Relaxed surfaces of Se7Y4In2 (P21/m)

Miller indices refer to the conventional cell with roughly a = 7.7 Å, b = 4.1 Å, c = 23.5 Å, beta = 93.5°. A slab's termination, or an adsorbate's site, needn't be the most stable one. Unless it was free, the lattice is the bulk crystal's, which may come from another functional.

A (001) slab (4 In, 14 Se and 8 Y atoms), relaxed in r2SCAN:
26
Lattice="4.1374 0 0 0 7.6954 0 0 0 35.51" pbc="T T F"
Se 1.034 1.375 7.643
Se 3.103 5.317 7.742
Y 3.103 2.758 8.905
Y 1.034 6.651 8.967
Se 3.103 0.307 10.805
Se 1.034 3.848 10.753
Y 1.034 1.55 12.463
In 3.103 5.315 12.586
Se 3.103 2.642 14.083
Se 1.034 7.113 14.397
Y 3.103 0.532 16.009
In 1.034 4.419 15.986
Se 1.034 1.683 17.667
Se 3.103 6.012 17.843
In 3.103 3.276 19.524
Y 1.034 7.163 19.501
Se 3.103 0.582 21.113
Se 1.034 5.053 21.427
In 1.034 2.381 22.924
Y 3.103 6.145 23.047
Se 1.034 7.389 24.705
Se 3.103 3.848 24.757
Y 3.103 1.045 26.543
Y 1.034 4.938 26.605
Se 1.034 2.379 27.768
Se 3.103 6.321 27.867
